Relaxed structures from a DFT study of the reaction H2(g) + Cl* → H* + HCl(g) (exchange with a surface group; the molecule's H atom bonds to the surface group's Cl atom, and the rest of the molecule stays on the surface) at a surface Al atom on otherwise H-covered AlN(0001)

They can include metastable forms and reference structures, such as a clean host or a free molecule. Learned potentials proposed many of the starting structures, and made any amorphous part.

A slab (Al48B3ClF9H17N48), relaxed in r2SCAN+rVV10 with the first 45 atoms held:
126
Lattice="10.7519 0 0 -5.3759 9.3114 0 0 0 25" pbc="T T F"
F 3.006 1.156 6
F 8.248 2.026 6
F -0.502 3.026 6
F -2.37 4.259 6
F 2.872 5.129 6
F 4.874 6.13 6
F 3.006 7.363 6
F -2.504 8.233 6
F -0.502 9.234 6
B 3.584 0 6.457
B -1.792 3.104 6.457
B 3.584 6.208 6.457
H 8.96 0 6.987
H 0.896 1.552 6.987
H 6.272 1.552 6.987
H 3.584 3.104 6.987
H 0.896 4.656 6.987
H 6.272 4.656 6.987
H -1.792 6.208 6.987
H -4.48 7.76 6.987
H 0.896 7.76 6.987
N 3.584 0 7.997
N 8.96 0 7.997
N 0.896 1.552 7.997
N 6.272 1.552 7.997
N -1.792 3.104 7.997
N 3.584 3.104 7.997
N 0.896 4.656 7.997
N 6.272 4.656 7.997
N -1.792 6.208 7.997
N 3.584 6.208 7.997
N -4.48 7.76 7.997
N 0.896 7.76 7.997
Al 1.792 0 8.585
Al 7.168 0 8.585
Al -0.896 1.552 8.585
Al 4.48 1.552 8.585
Al 1.792 3.104 8.585
Al 7.168 3.104 8.585
Al -0.896 4.656 8.585
Al 4.48 4.656 8.585
Al -3.584 6.208 8.585
Al 1.792 6.208 8.585
Al -0.896 7.76 8.585
Al 4.48 7.76 8.585
N 1.788 0 10.473
N 7.168 -0.001 10.459
N -0.893 1.548 10.472
N 4.481 1.557 10.474
N 1.792 3.104 10.461
N 7.163 3.104 10.472
N -0.893 4.66 10.472
N 4.482 4.651 10.474
N -3.584 6.208 10.459
N 1.788 6.207 10.473
N -0.893 7.757 10.472
N 4.482 7.763 10.472
Al 3.584 0 11.088
Al 8.96 -0.001 11.088
Al 0.897 1.552 11.091
Al 6.272 1.551 11.088
Al -1.792 3.104 11.085
Al 3.583 3.104 11.093
Al 0.896 4.655 11.091
Al 6.272 4.656 11.088
Al -1.792 6.209 11.088
Al 3.584 6.207 11.088
Al -4.48 7.76 11.09
Al 0.896 7.758 11.09
N 3.584 0.001 12.997
N 6.274 1.548 12.96
N 0.897 1.555 12.965
N 3.581 3.104 12.97
N 8.959 3.104 12.991
N 0.897 4.653 12.965
N 6.274 4.659 12.96
N -1.794 6.21 12.959
N 3.584 6.207 12.996
N -4.479 7.76 12.962
N 0.898 7.759 12.962
N 3.582 9.309 12.959
Al 1.768 0.001 13.584
Al 9.865 1.53 13.575
Al 4.496 1.57 13.577
Al 1.787 3.104 13.617
Al 7.143 3.104 13.574
Al 4.496 4.637 13.577
Al -0.887 4.678 13.575
Al -3.583 6.21 13.609
Al 1.768 6.206 13.584
Al -0.883 7.739 13.58
Al 4.492 7.78 13.58
Al 1.793 9.309 13.609
N 1.783 0.005 15.477
N 9.854 1.543 15.462
N 4.489 1.563 15.474
N 1.792 3.104 15.477
N 7.156 3.104 15.462
N 4.489 4.645 15.473
N -0.898 4.665 15.461
N -3.583 6.213 15.457
N 1.784 6.202 15.477
N -0.89 7.754 15.47
N 4.486 7.764 15.47
N 1.793 9.306 15.457
Al 3.585 0.001 15.77
Al 8.957 3.104 15.755
Al 3.585 6.206 15.771
Al 3.567 3.104 16.125
Al 6.296 1.531 16.175
Al 0.892 1.566 16.184
Al 0.892 4.641 16.184
Al 6.296 4.677 16.175
Al -1.814 6.21 16.173
Al -4.468 7.741 16.177
Al 0.908 7.778 16.177
Al 3.562 9.309 16.173
H 6.346 1.524 17.749
H 6.346 4.683 17.748
H -1.798 6.225 17.75
H 0.81 1.538 17.756
H 0.809 4.669 17.755
H 6.275 7.749 17.755
H 0.898 7.77 17.755
H 3.577 9.295 17.75
Cl 3.591 3.106 18.233

A slab (Al48B3F9H18N48), relaxed in r2SCAN+rVV10 with the first 45 atoms held:
126
Lattice="10.7519 0 0 -5.3759 9.3114 0 0 0 25" pbc="T T F"
F 3.006 1.156 6
F 8.248 2.026 6
F -0.502 3.026 6
F -2.37 4.259 6
F 2.872 5.129 6
F 4.874 6.13 6
F 3.006 7.363 6
F -2.504 8.233 6
F -0.502 9.234 6
B 3.584 0 6.457
B -1.792 3.104 6.457
B 3.584 6.208 6.457
H 8.96 0 6.987
H 0.896 1.552 6.987
H 6.272 1.552 6.987
H 3.584 3.104 6.987
H 0.896 4.656 6.987
H 6.272 4.656 6.987
H -1.792 6.208 6.987
H -4.48 7.76 6.987
H 0.896 7.76 6.987
N 3.584 0 7.997
N 8.96 0 7.997
N 0.896 1.552 7.997
N 6.272 1.552 7.997
N -1.792 3.104 7.997
N 3.584 3.104 7.997
N 0.896 4.656 7.997
N 6.272 4.656 7.997
N -1.792 6.208 7.997
N 3.584 6.208 7.997
N -4.48 7.76 7.997
N 0.896 7.76 7.997
Al 1.792 0 8.585
Al 7.168 0 8.585
Al -0.896 1.552 8.585
Al 4.48 1.552 8.585
Al 1.792 3.104 8.585
Al 7.168 3.104 8.585
Al -0.896 4.656 8.585
Al 4.48 4.656 8.585
Al -3.584 6.208 8.585
Al 1.792 6.208 8.585
Al -0.896 7.76 8.585
Al 4.48 7.76 8.585
N 1.788 0 10.473
N 7.168 0 10.46
N -0.894 1.548 10.473
N 4.482 1.556 10.473
N 1.792 3.104 10.46
N 7.163 3.104 10.473
N -0.894 4.66 10.473
N 4.482 4.652 10.473
N -3.584 6.208 10.46
N 1.788 6.207 10.473
N -0.894 7.756 10.473
N 4.482 7.763 10.473
Al 3.584 0 11.088
Al 8.96 0 11.089
Al 0.896 1.552 11.089
Al 6.272 1.552 11.089
Al -1.792 3.104 11.088
Al 3.584 3.104 11.089
Al 0.896 4.655 11.089
Al 6.272 4.656 11.089
Al -1.792 6.208 11.089
Al 3.584 6.207 11.088
Al -4.48 7.759 11.089
Al 0.896 7.76 11.089
N 3.584 0 12.997
N 8.957 0 12.962
N 6.273 1.55 12.962
N 0.897 1.554 12.962
N -1.792 3.104 12.997
N 3.581 3.104 12.962
N 0.897 4.653 12.962
N 6.273 4.658 12.962
N -1.795 6.208 12.962
N 3.584 6.207 12.996
N -4.479 7.757 12.962
N 0.897 7.762 12.962
Al 1.767 0 13.578
Al 7.168 0 13.613
Al -0.883 1.53 13.578
Al 4.493 1.574 13.578
Al 1.792 3.104 13.613
Al 7.143 3.104 13.578
Al 4.493 4.633 13.578
Al -0.883 4.678 13.578
Al -3.584 6.207 13.613
Al 1.767 6.207 13.578
Al -0.883 7.737 13.578
Al 4.493 7.781 13.578
N 1.782 0 15.469
N 7.168 0 15.465
N -0.891 1.543 15.469
N 4.485 1.561 15.469
N 1.792 3.104 15.465
N 7.158 3.104 15.469
N 4.485 4.647 15.469
N -0.891 4.665 15.469
N -3.584 6.207 15.465
N 1.782 6.208 15.469
N -0.891 7.751 15.469
N 4.485 7.768 15.469
Al 3.584 0 15.753
Al -1.792 3.104 15.753
Al 3.584 6.207 15.753
Al 8.939 0 16.174
Al 6.282 1.534 16.174
Al 0.907 1.57 16.175
Al 3.563 3.104 16.175
Al 0.906 4.638 16.174
Al 6.282 4.674 16.174
Al -1.813 6.208 16.174
Al -4.469 7.741 16.175
Al 0.906 7.778 16.174
H 8.956 0 17.753
H 6.274 1.549 17.753
H 0.898 1.555 17.753
H 3.58 3.104 17.753
H 0.898 4.652 17.752
H 6.274 4.658 17.752
H -1.795 6.208 17.752
H -4.478 7.756 17.753
H 0.898 7.762 17.752
